Relaxed point defects in Mg6Se5S (C2/m)

Each is one defect in a periodic cell, named by the atoms that it adds and removes. Nearby atoms may have rearranged, and its site needn't be the most stable one. Unless it was free, the lattice is the bulk crystal's, which may come from another functional.

La in place of one Mg atom (LaMg23S4Se20, charge -1), relaxed in r2SCAN:
48
Lattice="-5.5423 5.7593 6.2666 -5.5423 -5.7593 6.2666 7.7581 5.7593 6.2693" pbc="T T T"
Se -0.025 0.005 0.046
Se -1.325 2.057 3.064
La 0.084 0.001 4.48
Mg -3.438 -1.905 4.7
Mg -3.44 1.905 4.702
Mg -0.054 3.915 4.676
Se 4.423 3.848 6.24
Se -2.306 -0.005 6.318
Se 1.16 2.003 6.34
Se -2.213 3.83 6.274
Mg -4.4 -3.843 7.818
Mg -4.402 3.854 7.828
Mg -1.077 5.76 7.828
Mg 5.421 5.758 7.813
Mg -1.097 -1.881 7.873
Mg -4.541 0.001 7.876
Mg -1.097 1.881 7.87
Mg 2.267 3.902 7.884
Se -6.864 3.702 9.328
Se -3.356 -1.932 9.408
S -6.671 0 9.41
S -0.039 0.003 9.386
Se -3.355 1.931 9.411
Se 3.291 1.889 9.421
Se 0.036 3.823 9.403
S -3.05 5.759 9.364
S 3.295 5.762 9.393
Se 0.038 7.703 9.403
Mg -2.184 0 10.923
Mg -5.598 1.845 10.942
Mg 1.072 1.855 10.944
Mg -2.186 3.847 10.924
Mg 1.155 5.762 10.939
Mg -2.186 7.672 10.924
Mg 1.074 9.668 10.947
Mg -8.822 0 10.959
Se -4.447 0.002 12.521
Se -7.753 1.926 12.542
Se -1.121 1.909 12.506
Se 2.172 3.834 12.544
Se -1.121 5.759 12.523
Se 2.173 7.687 12.547
Se -4.386 3.764 12.609
Mg -0.053 3.94 14.085
Mg -0.052 7.579 14.084
Mg -3.276 1.86 14.15
Mg -3.413 5.762 14.163
Se -2.252 3.873 15.688

La in place of one Mg atom (LaMg23S4Se20, charge -3), relaxed in r2SCAN:
48
Lattice="-5.5423 5.7593 6.2666 -5.5423 -5.7593 6.2666 7.7581 5.7593 6.2693" pbc="T T T"
Se -1.253 1.832 3.051
La -0.01 3.932 4.643
Mg -3.352 -1.886 4.715
Mg 0.049 -0.001 4.68
Mg -3.422 1.82 4.707
Se -5.552 -1.938 6.287
Se -2.202 -0.004 6.287
Se 1.217 1.857 6.346
Se -2.411 3.821 6.304
Se 4.449 3.812 6.286
Se 7.707 5.754 6.285
Se 1.275 5.824 6.379
Mg -1.004 -1.889 7.833
Mg 5.435 5.712 7.843
Mg -4.415 -3.904 7.866
Mg -4.506 -0.019 7.869
Mg -1.079 1.858 7.863
Mg -4.486 3.869 7.893
Mg 2.266 3.879 7.92
Mg -1.177 5.738 7.858
S -6.873 0.057 9.303
Se -3.101 -1.971 9.373
S 0.042 -0.003 9.405
Se -3.346 1.887 9.406
Se 3.297 1.93 9.435
Se -6.663 3.819 9.427
Se -0.014 3.824 9.391
S -3.362 5.749 9.397
S 3.325 5.727 9.449
Se 0.045 7.642 9.396
Mg -2.091 0.011 10.928
Mg -2.261 3.866 10.922
Mg 1.158 5.726 10.949
Mg -2.191 7.569 10.925
Mg -8.903 0.027 10.964
Mg -5.582 1.854 10.953
Mg 1.072 1.873 10.953
Mg 1.072 9.622 10.956
Se -7.756 1.891 12.541
Se -1.109 1.924 12.516
Se -4.437 3.825 12.517
Se -1.124 5.724 12.5
Se 2.169 7.645 12.554
Mg -0.025 3.875 14.068
Mg -0.042 7.636 14.098
Mg -3.246 1.884 14.174
Mg -3.355 5.723 14.155
Se -2.254 3.827 15.67

La in place of one Mg atom (LaMg23S4Se20, charge -2, atomic moments summing to 0.3 μB), loosely relaxed in r2SCAN:
48
Lattice="-5.5423 5.7593 6.2666 -5.5423 -5.7593 6.2666 7.7581 5.7593 6.2693" pbc="T T T"
Se -0.02 -0.004 0.031
Se -1.317 2.04 3.054
La 0.094 0.006 4.528
Mg -3.434 -1.911 4.697
Mg -3.438 1.899 4.697
Mg -0.049 3.897 4.673
Se 4.424 3.839 6.233
Se -2.34 -0.006 6.304
Se -2.208 3.821 6.275
Se 1.196 2.005 6.352
Mg -4.405 -3.875 7.836
Mg -4.403 3.865 7.84
Mg -1.08 5.753 7.83
Mg 5.431 5.754 7.81
Mg -1.091 -1.882 7.861
Mg -4.545 -0.007 7.877
Mg -1.09 1.872 7.86
Mg 2.277 3.904 7.883
Se -6.849 3.711 9.319
Se -3.356 -1.941 9.401
S -6.665 -0.005 9.412
S -0.028 -0.006 9.383
Se -3.356 1.923 9.403
Se 3.299 1.886 9.422
Se 0.049 3.818 9.401
S -3.052 5.747 9.374
S 3.292 5.754 9.389
Se 0.048 7.694 9.401
Mg -2.181 -0.008 10.917
Mg 1.076 1.845 10.943
Mg -5.592 1.851 10.94
Mg -2.176 3.839 10.92
Mg 1.16 5.755 10.947
Mg -2.176 7.663 10.922
Mg 1.075 9.664 10.945
Mg -8.815 -0.006 10.963
Se -4.446 -0.004 12.516
Se -7.75 1.924 12.544
Se -1.12 1.907 12.499
Se 2.176 3.821 12.549
Se -1.11 5.75 12.528
Se -4.348 3.752 12.617
Se 2.176 7.686 12.55
Mg -3.267 1.846 14.15
Mg -0.044 3.931 14.088
Mg -0.043 7.576 14.087
Mg -3.398 5.756 14.165
Se -2.249 3.866 15.688

La in place of one Mg atom (LaMg23S4Se20, atomic moments summing to 0.3 μB), relaxed in r2SCAN:
48
Lattice="-5.5423 5.7593 6.2666 -5.5423 -5.7593 6.2666 7.7581 5.7593 6.2693" pbc="T T T"
Se -1.223 2.041 3.03
La 0.082 -0.008 4.581
Mg -3.4 -1.909 4.681
Mg -3.397 1.9 4.682
Mg -0.025 3.928 4.666
Se 4.446 3.845 6.235
Se -2.306 -0.009 6.328
Se -2.187 3.822 6.255
Se -5.527 5.761 6.287
Se 1.198 2.02 6.351
Mg -4.371 -3.841 7.783
Mg -4.378 3.848 7.795
Mg -1.07 5.757 7.815
Mg 5.465 5.753 7.799
Mg -1.076 -1.897 7.887
Mg -4.535 -0.003 7.874
Mg -1.075 1.889 7.881
Mg 2.299 3.913 7.887
Se -6.778 3.707 9.304
S -3.111 5.766 9.325
Se -3.337 -1.94 9.397
S -6.649 -0.004 9.393
S -0.011 -0.002 9.384
Se -3.334 1.937 9.399
Se 3.324 1.896 9.412
Se 0.045 3.832 9.393
S 3.339 5.759 9.392
Se 0.05 7.686 9.396
Mg -8.795 -0.002 10.948
Mg -2.159 -0.004 10.919
Mg -5.569 1.824 10.931
Mg 1.094 1.857 10.936
Mg -2.161 3.843 10.92
Mg 1.176 5.758 10.932
Mg -2.162 7.673 10.92
Mg 1.095 9.658 10.94
Se -4.415 -0.003 12.517
Se -7.725 1.929 12.523
Se -1.096 1.906 12.502
Se 2.202 3.834 12.522
Se -1.111 5.757 12.51
Se 2.206 7.68 12.526
Se -4.346 3.737 12.622
Mg -0.02 3.931 14.068
Mg -0.021 7.582 14.068
Mg -3.243 1.841 14.154
Mg -3.372 5.759 14.17
Se -2.214 3.858 15.682

La in place of one Mg atom (LaMg47S8Se40, charge +1), relaxed in r2SCAN:
96
Lattice="-4.4344 0 12.5346 6.6502 -11.5185 0.0013 6.6502 11.5185 0.0013" pbc="T T T"
Se 0.002 0 0.016
Mg 4.425 -7.565 1.542
Mg 1.167 -1.92 1.509
Mg 4.444 0 1.545
Mg 10.986 0 1.538
Mg 1.167 1.92 1.509
Mg 4.425 7.565 1.542
Mg 7.696 -5.759 1.587
Mg 4.472 -3.875 1.581
Mg 7.798 -1.88 1.581
Mg 7.798 1.88 1.581
Mg 4.471 3.875 1.581
Mg 7.696 5.759 1.587
Se 5.478 -9.472 3.041
Se 5.478 9.472 3.041
S 5.537 -5.739 3.127
Se 8.857 -3.853 3.129
Se 2.215 -3.822 3.135
Se 5.565 -1.922 3.127
S 2.345 0 3.05
S 8.883 0 3.139
Se 5.565 1.922 3.127
Se 2.215 3.822 3.135
Se 8.858 3.853 3.129
S 5.537 5.738 3.127
Mg 6.62 -7.547 4.671
Mg 3.385 -5.761 4.676
Mg 6.628 -3.887 4.68
Mg 3.384 -1.922 4.685
Mg 9.89 -1.909 4.677
La 0.053 0 4.674
Mg 6.711 0 4.677
Mg 3.384 1.922 4.685
Mg 9.89 1.909 4.677
Mg 6.628 3.886 4.68
Mg 3.385 5.761 4.676
Mg 6.62 7.547 4.671
Se 4.444 -7.696 6.265
Se 1.122 -5.776 6.269
Se 4.45 -3.853 6.27
Se 7.746 -1.921 6.272
Se 4.425 0 6.264
Se 7.746 1.92 6.272
Se 4.45 3.853 6.27
Se 1.122 5.776 6.27
Se 4.444 7.696 6.265
Se 1.182 -2.043 6.368
Se 10.967 0 6.354
Se 1.182 2.044 6.369
Mg 2.247 -7.643 7.855
Mg 5.503 -5.765 7.858
Mg 2.286 -3.952 7.9
Mg -1.092 -1.903 7.912
Mg 5.565 -1.88 7.859
Mg 2.204 0 7.917
Mg 8.746 0 7.903
Mg -1.092 1.903 7.912
Mg 5.565 1.88 7.859
Mg 2.286 3.952 7.9
Mg 5.503 5.765 7.858
Mg 2.247 7.643 7.856
Se 3.319 -9.595 9.415
S 3.337 -5.773 9.401
Se 0.007 -3.846 9.41
Se 6.654 -3.837 9.403
Se 3.338 -1.93 9.414
S 0.01 0 9.388
S 6.642 0 9.409
Se 3.338 1.93 9.414
Se 0.007 3.846 9.41
Se 6.654 3.837 9.403
S 3.337 5.773 9.401
Se 3.319 9.595 9.415
Mg 4.407 -7.638 10.943
Mg 1.169 -5.758 10.942
Mg 4.412 -3.9 10.949
Mg 1.097 -1.878 10.946
Mg -2.152 0 10.943
Mg 4.494 0 10.944
Mg 1.097 1.878 10.946
Mg 4.412 3.9 10.948
Mg 1.169 5.758 10.942
Mg 4.407 7.638 10.943
Mg 7.725 -1.876 10.952
Mg 7.724 1.876 10.952
Se 2.215 -7.673 12.525
Se -1.115 -5.739 12.527
Se 2.223 -3.838 12.53
Se -1.091 -1.924 12.516
Se 5.536 -1.929 12.523
Se 2.234 0 12.528
Se -1.091 1.924 12.516
Se 5.536 1.929 12.523
Se 2.223 3.838 12.53
Se -1.115 5.739 12.527
Se 2.215 7.673 12.524

La in place of one Mg atom (LaMg23S4Se20, charge +1), loosely relaxed in HSE06:
48
Lattice="-5.5423 5.7593 6.2666 -5.5423 -5.7593 6.2666 7.7581 5.7593 6.2693" pbc="T T T"
Se -1.188 2.038 3.022
Mg -3.403 -1.906 4.686
La 0.061 0 4.68
Mg -3.403 1.903 4.686
Mg -0.03 3.95 4.668
Se -2.19 3.813 6.25
Se 4.436 3.84 6.249
Se -5.526 5.759 6.276
Se -2.344 -0.002 6.368
Se 1.189 2.046 6.379
Mg -4.38 -3.84 7.769
Mg -4.381 3.838 7.769
Mg -1.091 5.759 7.806
Mg 5.47 5.757 7.796
Mg -1.086 -1.906 7.917
Mg -4.572 -0.002 7.893
Mg -1.085 1.903 7.916
Mg 2.299 3.934 7.906
Se -6.728 3.717 9.291
S -3.198 5.759 9.299
Se -3.343 -1.937 9.405
S -6.666 -0.002 9.397
S -0.016 -0.001 9.393
Se -3.342 1.934 9.404
Se 3.325 1.907 9.417
Se 0.024 3.847 9.405
S 3.356 5.758 9.412
Se 0.024 7.669 9.406
Mg -2.161 -0.002 10.934
Mg -5.573 1.806 10.935
Mg 1.082 1.863 10.945
Mg -2.179 3.84 10.933
Mg 1.166 5.758 10.946
Mg -2.179 7.676 10.933
Mg 1.081 9.654 10.946
Mg -8.803 0 10.956
Se -4.414 -0.001 12.527
Se -7.732 1.945 12.516
Se -1.105 1.914 12.514
Se 2.195 3.839 12.525
Se -1.142 5.759 12.509
Se 2.195 7.676 12.525
Se -4.351 3.712 12.647
Mg -0.027 3.937 14.066
Mg -0.027 7.58 14.067
Mg -3.243 1.823 14.173
Mg -3.376 5.759 14.183
Se -2.218 3.852 15.685

La in place of one Mg atom (LaMg23S4Se20, atomic moments summing to 0.3 μB), loosely relaxed in HSE06:
48
Lattice="-5.5423 5.7593 6.2666 -5.5423 -5.7593 6.2666 7.7581 5.7593 6.2693" pbc="T T T"
Se -1.226 2.04 3.034
La 0.09 -0.002 4.602
Mg -3.402 -1.906 4.686
Mg -3.401 1.898 4.688
Mg -0.018 3.929 4.664
Se 4.454 3.838 6.239
Se -2.302 -0.009 6.331
Se -2.177 3.815 6.251
Se -5.531 5.759 6.292
Se 1.195 2.015 6.35
Mg -4.369 -3.841 7.777
Mg -4.37 3.842 7.783
Mg -1.079 5.757 7.819
Mg 5.46 5.757 7.797
Mg -1.072 -1.89 7.883
Mg -4.538 0 7.873
Mg -1.071 1.883 7.879
Mg 2.298 3.919 7.885
Se -6.777 3.711 9.299
S -3.132 5.763 9.34
Se -3.333 -1.936 9.386
S -6.644 -0.005 9.4
S -0.011 -0.002 9.384
Se -3.33 1.935 9.393
Se 3.326 1.901 9.409
Se 0.041 3.827 9.394
S 3.342 5.759 9.395
Se 0.047 7.692 9.393
Mg -8.794 -0.004 10.948
Mg -2.155 -0.002 10.921
Mg -5.564 1.823 10.928
Mg 1.095 1.856 10.936
Mg -2.166 3.84 10.919
Mg 1.177 5.76 10.932
Mg -2.168 7.673 10.919
Mg 1.099 9.659 10.937
Se -4.42 -0.001 12.515
Se -7.719 1.934 12.521
Se -1.092 1.915 12.504
Se 2.198 3.834 12.53
Se -1.117 5.753 12.5
Se 2.201 7.681 12.532
Se -4.349 3.74 12.62
Mg -0.022 3.942 14.07
Mg -0.022 7.568 14.067
Mg -3.243 1.836 14.153
Mg -3.375 5.757 14.167
Se -2.212 3.852 15.679

La in place of one Mg atom (LaMg23S4Se20, charge -1), loosely relaxed in HSE06:
48
Lattice="-5.5423 5.7593 6.2666 -5.5423 -5.7593 6.2666 7.7581 5.7593 6.2693" pbc="T T T"
Se -0.032 0.005 0.052
Se -1.332 2.065 3.056
La 0.076 0.007 4.5
Mg -3.439 -1.901 4.707
Mg -3.44 1.901 4.71
Mg -0.051 3.916 4.673
Se 4.427 3.842 6.246
Se -2.299 -0.006 6.322
Se 1.164 2.006 6.341
Se -2.205 3.829 6.273
Mg -4.396 -3.839 7.812
Mg -4.396 3.85 7.818
Mg -1.081 5.759 7.831
Mg 5.415 5.759 7.818
Mg -1.095 -1.875 7.869
Mg -4.54 0.001 7.876
Mg -1.096 1.876 7.865
Mg 2.269 3.912 7.885
Se -6.869 3.695 9.32
Se -3.352 -1.932 9.405
S -6.667 0 9.414
S -0.039 0.004 9.382
Se -3.353 1.931 9.409
Se 3.293 1.896 9.418
Se 0.034 3.816 9.395
S -3.062 5.758 9.381
S 3.298 5.762 9.401
Se 0.037 7.709 9.396
Mg -2.178 0 10.925
Mg -5.595 1.843 10.941
Mg 1.073 1.855 10.942
Mg -2.185 3.842 10.923
Mg 1.152 5.762 10.937
Mg -2.185 7.676 10.923
Mg 1.073 9.668 10.946
Mg -8.819 0 10.957
Se -4.452 0.001 12.517
Se -7.748 1.927 12.544
Se -1.115 1.914 12.51
Se -1.13 5.758 12.508
Se -4.382 3.762 12.61
Se 2.167 3.835 12.55
Se 2.169 7.687 12.553
Mg -0.057 3.957 14.082
Mg -0.056 7.561 14.08
Mg -3.274 1.85 14.151
Mg -3.412 5.762 14.162
Se -2.252 3.865 15.688

La in place of one Mg atom (LaMg23S4Se20, charge -3), loosely relaxed in HSE06:
48
Lattice="-5.5423 5.7593 6.2666 -5.5423 -5.7593 6.2666 7.7581 5.7593 6.2693" pbc="T T T"
Se -0.012 0.012 0.014
Se -1.307 2.024 3.038
La 0.079 0.021 4.601
Mg -3.428 -1.897 4.692
Mg -3.436 1.92 4.692
Mg -0.041 3.899 4.661
Se 4.428 3.847 6.225
Se -2.37 0.016 6.28
Se -2.2 3.839 6.27
Se 1.239 2.017 6.353
Mg -4.408 -3.875 7.843
Mg -1.075 -1.859 7.838
Mg -1.078 1.881 7.841
Mg -4.402 3.891 7.84
Mg -1.088 5.767 7.831
Mg 5.443 5.767 7.794
Mg -4.551 0.007 7.869
Mg 2.288 3.934 7.875
Se -6.828 3.754 9.301
Se -3.351 -1.922 9.383
S -6.655 0.01 9.405
S -0.012 0.006 9.373
Se -3.355 1.935 9.383
Se 3.31 1.914 9.414
Se 0.063 3.829 9.382
S -3.087 5.754 9.385
S 3.293 5.77 9.382
Se 0.058 7.707 9.384
Mg -2.172 0.007 10.906
Mg -5.581 1.879 10.93
Mg 1.08 1.857 10.932
Mg -2.164 3.85 10.904
Mg 1.162 5.768 10.941
Mg -2.166 7.679 10.905
Mg 1.076 9.679 10.934
Mg -8.805 0.011 10.955
Se -4.442 0.008 12.503
Se -7.742 1.941 12.542
Se -1.111 1.925 12.487
Se 2.174 3.83 12.546
Se -1.107 5.764 12.518
Se 2.171 7.704 12.547
Se -4.297 3.766 12.61
Mg -3.255 1.847 14.14
Mg -0.036 3.945 14.083
Mg -0.035 7.589 14.084
Mg -3.381 5.77 14.166
Se -2.241 3.872 15.683

La in place of one Mg atom (LaMg23S4Se20, charge -2, atomic moments summing to 0.3 μB), loosely relaxed in HSE06:
48
Lattice="-5.5423 5.7593 6.2666 -5.5423 -5.7593 6.2666 7.7581 5.7593 6.2693" pbc="T T T"
Se -0.024 -0.001 0.033
Se -1.316 2.032 3.058
La 0.089 0.001 4.539
Mg -3.432 -1.909 4.703
Mg -3.438 1.899 4.705
Mg -0.048 3.902 4.672
Se 4.424 3.834 6.238
Se -2.326 -0.006 6.305
Se 1.193 1.999 6.348
Se -2.204 3.824 6.279
Mg -4.403 -3.865 7.827
Mg -4.401 3.858 7.828
Mg -1.08 5.753 7.832
Mg 5.428 5.753 7.811
Mg -1.086 -1.88 7.861
Mg -4.544 -0.006 7.877
Mg -1.088 1.869 7.86
Mg 2.277 3.91 7.885
Se -6.844 3.714 9.318
Se -3.354 -1.936 9.399
S -6.665 -0.005 9.412
S -0.028 -0.005 9.382
Se -3.356 1.923 9.4
Se 3.301 1.894 9.419
Se 0.049 3.814 9.394
S -3.067 5.745 9.383
S 3.294 5.756 9.395
Se 0.049 7.695 9.396
Mg -2.176 -0.007 10.919
Mg -5.59 1.847 10.94
Mg 1.076 1.847 10.94
Mg -2.176 3.837 10.919
Mg 1.156 5.753 10.944
Mg -2.176 7.666 10.918
Mg 1.073 9.663 10.943
Mg -8.814 -0.005 10.96
Se -4.444 -0.006 12.515
Se -7.746 1.923 12.55
Se -1.116 1.909 12.501
Se -1.118 5.752 12.52
Se -4.349 3.755 12.614
Se 2.172 3.823 12.552
Se 2.171 7.683 12.554
Mg -3.266 1.841 14.149
Mg -0.047 3.94 14.087
Mg -0.045 7.567 14.087
Mg -3.399 5.756 14.167
Se -2.249 3.859 15.689

Ge in place of one Mg atom (GeMg47S8Se40, charge +2), relaxed in r2SCAN:
96
Lattice="-4.4344 0 12.5346 6.6502 -11.5185 0.0013 6.6502 11.5185 0.0013" pbc="T T T"
Se 6.632 -7.699 0.022
Se 3.33 -1.905 0.008
Se 9.983 -1.939 0.022
Se 3.33 1.905 0.008
Se 9.983 1.939 0.021
Se 6.632 7.699 0.022
Mg 4.409 -7.539 1.514
Mg 4.479 0 1.517
Mg 4.409 7.538 1.513
Mg 7.701 -5.767 1.583
Mg 4.46 -3.878 1.581
Mg 1.144 -1.882 1.556
Mg 7.788 -1.874 1.584
Mg 11.006 0 1.561
Mg 1.143 1.882 1.556
Mg 7.788 1.873 1.584
Mg 4.46 3.877 1.581
Mg 7.701 5.767 1.583
S 5.537 -5.775 3.124
Se 2.211 -3.83 3.132
Se 8.887 -3.83 3.127
Se 5.533 -1.917 3.127
S 8.869 0 3.135
Se 5.534 1.916 3.127
Se 2.211 3.829 3.132
Se 8.886 3.83 3.127
S 5.537 5.775 3.124
Se 5.594 -9.704 3.202
S 2.098 0 3.215
Se 5.594 9.704 3.202
Mg 6.614 -7.587 4.666
Mg 3.38 -5.76 4.677
Mg 6.621 -3.89 4.685
Mg 3.327 -1.887 4.676
Mg 9.913 -1.884 4.68
Ge 0.036 -0.001 4.701
Mg 6.708 0 4.677
Mg 3.328 1.887 4.676
Mg 9.913 1.884 4.68
Mg 6.621 3.89 4.685
Mg 3.38 5.759 4.677
Mg 6.614 7.587 4.666
Se 1.052 -1.815 6.17
Se -2.114 0 6.185
Se 1.051 1.815 6.169
Se 4.438 -7.692 6.263
Se 1.112 -5.74 6.275
Se 4.413 -3.832 6.276
Se 7.767 -1.91 6.28
Se 4.426 0 6.267
Se 7.767 1.91 6.28
Se 4.413 3.832 6.276
Se 1.112 5.74 6.275
Se 4.438 7.691 6.263
Mg 2.244 -7.642 7.854
Mg 5.493 -5.771 7.861
Mg -1.091 -1.88 7.883
Mg 5.56 -1.876 7.859
Mg 2.175 0 7.89
Mg 8.68 0 7.947
Mg -1.092 1.88 7.883
Mg 5.56 1.876 7.859
Mg 5.493 5.771 7.861
Mg 2.243 7.642 7.854
Mg 2.315 -4.013 7.955
Mg 2.315 4.013 7.955
Se 3.319 -9.619 9.384
S 3.342 -5.806 9.427
Se 0.022 -3.82 9.376
Se 6.647 -3.84 9.407
Se 3.311 -1.94 9.382
S 0 0 9.392
S 6.608 0 9.433
Se 3.311 1.939 9.382
Se 0.022 3.82 9.376
Se 6.647 3.84 9.407
S 3.342 5.806 9.427
Se 3.319 9.618 9.384
Mg 4.403 -7.672 10.947
Mg 1.083 -1.875 10.943
Mg -2.161 0 10.944
Mg 1.083 1.875 10.943
Mg 4.403 7.672 10.947
Mg 1.162 -5.764 10.951
Mg 4.406 -3.901 10.953
Mg 7.723 -1.875 10.96
Mg 4.487 0 10.95
Mg 7.723 1.874 10.96
Mg 4.406 3.9 10.953
Mg 1.162 5.763 10.951
Se -1.124 -5.718 12.507
Se 2.218 -3.842 12.532
Se 2.249 0 12.506
Se 8.865 0 12.534
Se 2.218 3.842 12.532
Se -1.124 5.717 12.507

Ge in place of one Mg atom (GeMg47S8Se40), relaxed in r2SCAN:
96
Lattice="-4.4344 0 12.5346 6.6502 -11.5185 0.0013 6.6502 11.5185 0.0013" pbc="T T T"
Se 0.002 0.001 0
Se 6.65 0.001 0
Mg 4.449 -7.606 1.573
Mg 7.696 -5.76 1.593
Mg 4.464 -3.884 1.588
Mg 1.143 -1.866 1.59
Mg 7.791 -1.872 1.591
Mg 4.396 0.001 1.577
Mg 11.028 0.001 1.591
Mg 1.143 1.867 1.59
Mg 7.791 1.874 1.591
Mg 4.464 3.885 1.588
Mg 7.696 5.762 1.593
Mg 4.449 7.607 1.573
Se 5.517 -9.548 3.104
S 5.541 -5.749 3.137
Se 2.216 -3.836 3.132
Se 8.861 -3.842 3.139
Se 5.55 -1.925 3.133
S 2.273 0.001 3.095
S 8.87 0.001 3.136
Se 5.55 1.927 3.133
Se 2.217 3.838 3.132
Se 8.861 3.844 3.139
S 5.541 5.75 3.137
Se 5.517 9.55 3.105
Mg 6.618 -7.621 4.676
Mg 3.383 -5.756 4.678
Mg 6.62 -3.885 4.681
Mg 3.301 -1.866 4.668
Mg 9.941 -1.879 4.676
Ge 0.021 0 4.723
Mg 6.709 0.001 4.676
Mg 3.301 1.867 4.668
Mg 9.941 1.881 4.676
Mg 6.62 3.886 4.681
Mg 3.383 5.758 4.678
Mg 6.618 7.622 4.676
Se 4.433 -7.681 6.27
Se 7.757 -5.754 6.267
Se 4.434 -3.836 6.267
Se 1.126 -1.959 6.295
Se 7.76 -1.919 6.273
Se 4.432 0.001 6.267
Se 11.059 0.001 6.292
Se 7.76 1.92 6.273
Se 1.126 1.96 6.295
Se 4.434 3.837 6.266
Se 7.757 5.756 6.268
Se 4.433 7.682 6.27
Mg 2.244 -7.632 7.854
Mg 5.486 -5.757 7.855
Mg 2.258 -3.912 7.874
Mg -1.08 -1.879 7.865
Mg 5.566 -1.873 7.854
Mg 2.163 0.001 7.865
Mg 8.78 0.001 7.879
Mg -1.08 1.881 7.865
Mg 5.565 1.874 7.853
Mg 2.258 3.913 7.874
Mg 5.486 5.759 7.855
Mg 2.244 7.633 7.854
Se 3.323 -9.597 9.403
S 3.328 -5.761 9.403
Se -0.002 -3.841 9.404
Se 6.65 -3.836 9.402
Se 3.325 -1.921 9.404
S 0 0.001 9.401
S 6.645 0.001 9.406
Se 3.325 1.922 9.404
Se -0.003 3.842 9.404
Se 6.65 3.837 9.402
S 3.328 5.762 9.402
Se 3.323 9.598 9.403
Mg 4.403 -7.632 10.95
Mg 1.167 -5.761 10.948
Mg 1.08 -1.874 10.947
Mg -2.158 0.001 10.948
Mg 4.489 0.001 10.948
Mg 1.08 1.875 10.947
Mg 1.167 5.762 10.948
Mg 4.403 7.633 10.949
Mg 4.405 -3.886 10.95
Mg 7.727 -1.873 10.956
Mg 7.727 1.874 10.956
Mg 4.405 3.887 10.95
Se 2.219 -7.68 12.533
Se 5.538 -5.76 12.534
Se 2.218 -3.837 12.534
Se -1.107 -1.927 12.527
Se 5.537 -1.92 12.535
Se -1.107 1.928 12.527
Se 5.537 1.921 12.535
Se 2.218 3.838 12.534
Se 5.538 5.761 12.534
Se 2.219 7.681 12.532

Ge in place of one Mg atom (GeMg47S8Se40, charge +1, atomic moments summing to 0.6 μB), relaxed in r2SCAN:
96
Lattice="-4.4344 0 12.5346 6.6502 -11.5185 0.0013 6.6502 11.5185 0.0013" pbc="T T T"
Se 6.647 -7.69 0.008
Se 3.326 -1.922 0
Se 9.98 -1.924 0.008
Se 13.298 0 0.003
Se 3.326 1.922 0
Se 9.98 1.925 0.008
Se 6.648 7.69 0.008
Mg 4.441 -7.59 1.555
Mg 7.702 -5.766 1.588
Mg 4.459 -3.886 1.585
Mg 1.145 -1.872 1.578
Mg 7.789 -1.871 1.585
Mg 4.407 0 1.564
Mg 11.016 0 1.582
Mg 1.145 1.872 1.578
Mg 7.789 1.871 1.585
Mg 4.46 3.886 1.585
Mg 7.702 5.767 1.588
Mg 4.441 7.59 1.555
Se 5.552 -9.623 3.149
S 5.542 -5.763 3.134
Se 2.216 -3.834 3.136
Se 8.872 -3.837 3.132
Se 5.543 -1.924 3.131
S 2.212 0 3.137
S 8.865 0 3.139
Se 5.543 1.924 3.131
Se 2.216 3.835 3.136
Se 8.872 3.837 3.132
S 5.542 5.764 3.134
Se 5.552 9.623 3.148
Mg 6.614 -7.608 4.669
Mg 3.381 -5.76 4.676
Mg 6.621 -3.887 4.682
Mg 3.311 -1.869 4.67
Mg 9.93 -1.884 4.676
Ge 0.014 0 4.731
Mg 6.707 0 4.677
Mg 3.311 1.87 4.67
Mg 9.93 1.884 4.676
Mg 6.621 3.888 4.682
Mg 3.381 5.76 4.676
Mg 6.614 7.609 4.669
Se 1.086 -1.883 6.236
Se -2.174 0 6.238
Se 1.086 1.883 6.236
Se 4.436 -7.683 6.266
Se 1.108 -5.75 6.267
Se 4.423 -3.834 6.269
Se 7.765 -1.914 6.275
Se 4.433 0 6.269
Se 7.765 1.915 6.275
Se 4.423 3.835 6.268
Se 1.108 5.75 6.267
Se 4.436 7.683 6.266
Mg 2.247 -7.633 7.853
Mg 5.487 -5.765 7.858
Mg 2.277 -3.949 7.904
Mg -1.087 -1.884 7.878
Mg 5.564 -1.873 7.855
Mg 2.171 0 7.878
Mg 8.741 0 7.912
Mg -1.087 1.885 7.878
Mg 5.564 1.873 7.855
Mg 2.277 3.949 7.904
Mg 5.487 5.765 7.858
Mg 2.247 7.633 7.853
Se 3.321 -9.603 9.393
S 3.334 -5.778 9.415
Se 0.01 -3.833 9.394
Se 6.649 -3.837 9.402
Se 3.318 -1.93 9.395
S -0.001 0 9.393
S 6.628 0 9.418
Se 3.318 1.93 9.395
Se 0.01 3.834 9.394
Se 6.649 3.838 9.402
S 3.333 5.779 9.415
Se 3.321 9.603 9.392
Mg 4.404 -7.648 10.949
Mg 1.079 -1.872 10.948
Mg -2.16 0 10.945
Mg 1.079 1.872 10.948
Mg 4.405 7.648 10.949
Mg 1.164 -5.765 10.95
Mg 4.407 -3.892 10.953
Mg 7.729 -1.873 10.956
Mg 4.484 0 10.952
Mg 7.729 1.874 10.956
Mg 4.407 3.892 10.953
Mg 1.164 5.766 10.95
Se 5.533 -5.776 12.523
Se 2.217 -3.842 12.534
Se 2.225 0 12.527
Se 2.217 3.842 12.534
Se 5.533 5.776 12.523
